Relaxed structures: In(101) on LiTaO3(11−20) (lithium niobate structure)

The metal film is strained to fit the substrate, and the learned potential PET-MAD placed it. DFT then relaxed the substrate's upper half and the film's two nearest planes, with the rest of the film rigid.

The substrate's slab alone (16 Li, 48 O and 16 Ta atoms), relaxed in r2SCAN+rVV10:
80
Lattice="0.4814 5.4349 0 -14.9586 0 0 0 0 32.412" pbc="T T F"
Li -13.7 3.917 5.5
Li -6.221 3.917 5.5
O -12.945 0.146 5.868
O -5.466 0.146 5.868
O -14.685 2.365 6.185
O -7.205 2.365 6.185
O -7.571 4.885 6.548
O -0.092 4.885 6.548
Ta -14.144 0.72 7.097
Ta -6.665 0.72 7.097
O -10.221 3.482 7.128
O -2.742 3.482 7.128
Li -11.033 5.169 7.16
Li -3.553 5.169 7.16
Ta -8.445 3.341 7.436
Ta -0.966 3.341 7.436
O -8.391 1.531 8.319
O -0.912 1.531 8.319
O -12.796 4.712 8.332
O -5.316 4.712 8.332
Li -11.776 3.025 8.436
Li -4.297 3.025 8.436
O -13.227 1.802 8.541
O -5.748 1.802 8.541
O -8.123 4.174 9.078
O -0.644 4.174 9.078
O -10.889 0.478 9.152
O -3.409 0.478 9.152
Ta -12.814 0.293 9.916
Ta -5.335 0.293 9.916
Ta -9.149 0.529 9.919
Ta -1.669 0.529 9.919
Li -14.639 2.681 9.97
Li -7.16 2.681 9.97
O -14.617 0.518 10.551
O -7.137 0.518 10.551
O -9.275 2.179 10.812
O -1.796 2.179 10.812
O -4.48 4.102 10.832
O -11.937 4.13 10.858
O -12.117 1.388 11.444
O -4.641 1.365 11.464
O -9.058 4.929 11.546
O -1.58 4.936 11.553
O -14.373 3.184 11.837
O -6.901 3.16 11.835
Li -14.948 0.009 12.373
Li -7.502 0.02 12.377
Ta -12.538 2.94 12.437
Ta -5.058 2.948 12.409
Li -10.849 5.26 12.352
Ta -8.814 3.241 12.511
Ta -1.331 3.248 12.51
Li -3.308 5.335 12.506
O -10.659 3.303 13.079
O -3.182 3.284 13.072
O -8.585 1.417 13.32
O -1.054 1.429 13.315
O -12.822 4.854 13.284
O -5.372 4.855 13.267
O -12.918 2.056 14.063
O -5.442 2.099 14.079
O -8.161 4.165 14.074
O -0.682 4.164 14.086
O -3.496 0.2 14.73
O -10.96 0.085 14.941
Ta -5.451 0.131 14.923
Ta -1.536 0.694 14.949
Ta -12.933 0.12 14.958
Ta -9.028 0.702 14.976
Li -6.73 3.067 15.23
Li -3.514 3.054 15.184
Li -14.191 3.013 15.26
Li -10.763 3.388 15.268
O -7.201 0.695 15.647
O -14.668 0.728 15.656
O -2.046 2.132 15.871
O -9.49 2.176 15.862
O -12.545 4.015 15.899
O -5.002 4.048 15.903

The strained film alone (36 In atoms), relaxed in r2SCAN+rVV10:
36
Lattice="0.4814 5.4349 0 -14.9586 0 0 0 0 32.412" pbc="T T F"
In -1.321 4.258 18.286
In -4.569 4.799 18.255
In -7.832 5.38 18.256
In -11.594 0.643 18.377
In 0.079 1.263 18.412
In -3.215 1.828 18.372
In -6.465 2.385 18.445
In -9.713 3.01 18.377
In -12.996 3.687 18.383
In -3.158 4.079 21.021
In -6.435 4.696 21.039
In -9.672 5.278 21.036
In -13.441 0.445 21.101
In -1.771 1.045 21.079
In -5.017 1.653 21.116
In -8.319 2.265 21.111
In -11.582 2.871 21.102
In 0.074 3.484 21.068
In -3.662 0.477 23.803
In -6.933 1.081 23.803
In -10.203 1.685 23.803
In -13.474 2.289 23.803
In -1.786 2.893 23.803
In -5.057 3.496 23.803
In -8.327 4.1 23.803
In -11.598 4.704 23.803
In 0.09 5.308 23.803
In -8.799 0.594 26.502
In -12.07 1.198 26.502
In -0.382 1.802 26.502
In -3.653 2.406 26.502
In -6.923 3.01 26.502
In -10.194 3.614 26.502
In -13.465 4.218 26.502
In -1.777 4.821 26.502
In -5.047 5.425 26.502

The substrate's slab alone (16 Li, 48 O and 16 Ta atoms), relaxed in r2SCAN+rVV10:
80
Lattice="0.4814 5.4349 0 -14.9586 0 0 0 0 32.412" pbc="T T F"
Li -13.7 3.917 5.5
Li -6.221 3.917 5.5
O -12.945 0.146 5.868
O -5.466 0.146 5.868
O -14.685 2.365 6.185
O -7.205 2.365 6.185
O -7.571 4.885 6.548
O -0.092 4.885 6.548
Ta -14.144 0.72 7.097
Ta -6.665 0.72 7.097
O -10.221 3.482 7.128
O -2.742 3.482 7.128
Li -11.033 5.169 7.16
Li -3.553 5.169 7.16
Ta -8.445 3.341 7.436
Ta -0.966 3.341 7.436
O -8.391 1.531 8.319
O -0.912 1.531 8.319
O -12.796 4.712 8.332
O -5.316 4.712 8.332
Li -11.776 3.025 8.436
Li -4.297 3.025 8.436
O -13.227 1.802 8.541
O -5.748 1.802 8.541
O -8.123 4.174 9.078
O -0.644 4.174 9.078
O -10.889 0.478 9.152
O -3.409 0.478 9.152
Ta -12.814 0.293 9.916
Ta -5.335 0.293 9.916
Ta -9.149 0.529 9.919
Ta -1.669 0.529 9.919
Li -14.639 2.681 9.97
Li -7.16 2.681 9.97
O -14.617 0.518 10.551
O -7.137 0.518 10.551
O -9.275 2.179 10.812
O -1.796 2.179 10.812
O -11.946 4.167 10.91
O -4.467 4.167 10.91
O -12.162 1.414 11.465
O -4.682 1.414 11.465
O -9.114 4.931 11.518
O -1.635 4.931 11.518
O -14.363 3.254 11.838
O -6.883 3.254 11.838
Li -10.895 5.263 12.31
Li -3.416 5.263 12.31
Li -14.39 5.401 12.387
Li -6.911 5.401 12.387
Ta -12.572 2.931 12.514
Ta -5.093 2.931 12.514
Ta -8.835 3.245 12.47
Ta -1.356 3.245 12.47
O -10.645 3.2 13.117
O -3.166 3.2 13.117
O -8.387 1.45 13.286
O -0.908 1.45 13.286
O -12.696 4.856 13.346
O -5.216 4.856 13.346
O -8.219 4.259 13.992
O -0.74 4.259 13.992
O -13.068 2.127 14.15
O -5.589 2.127 14.15
O -10.853 0.661 14.923
Ta -8.887 0.734 14.927
O -3.374 0.661 14.923
Ta -1.408 0.734 14.927
Ta -12.805 0.121 15.025
Ta -5.326 0.121 15.025
Li -14.637 3.187 15.247
Li -7.157 3.187 15.247
Li -10.719 2.834 15.277
Li -3.24 2.834 15.277
O -14.625 0.234 15.699
O -7.146 0.234 15.699
O -8.883 2.306 15.827
O -1.404 2.306 15.827
O -11.912 4.093 15.951
O -4.432 4.093 15.951

The strained film alone (36 In atoms), relaxed in r2SCAN+rVV10:
36
Lattice="0.4814 5.4349 0 -14.9586 0 0 0 0 32.412" pbc="T T F"
In -11.778 0.296 18.122
In -0.09 0.9 18.122
In -3.361 1.504 18.122
In -6.631 2.108 18.122
In -9.902 2.712 18.122
In -13.173 3.316 18.122
In -1.485 3.92 18.122
In -4.755 4.524 18.122
In -8.026 5.127 18.122
In -2.018 0.501 20.832
In -5.289 1.105 20.832
In -8.559 1.709 20.832
In -11.83 2.313 20.832
In -0.142 2.916 20.832
In -3.413 3.52 20.832
In -6.683 4.124 20.832
In -9.954 4.728 20.832
In -13.225 5.332 20.832
In -7.124 0.559 23.554
In -10.395 1.163 23.554
In -13.665 1.767 23.554
In -1.978 2.371 23.554
In -5.248 2.974 23.554
In -8.519 3.578 23.554
In -11.789 4.182 23.554
In -0.102 4.786 23.554
In -3.372 5.39 23.554
In -8.991 0.072 26.253
In -12.261 0.676 26.253
In -0.573 1.28 26.253
In -3.844 1.884 26.253
In -7.115 2.488 26.253
In -10.385 3.092 26.253
In -13.656 3.696 26.253
In -1.968 4.3 26.253
In -5.239 4.904 26.253
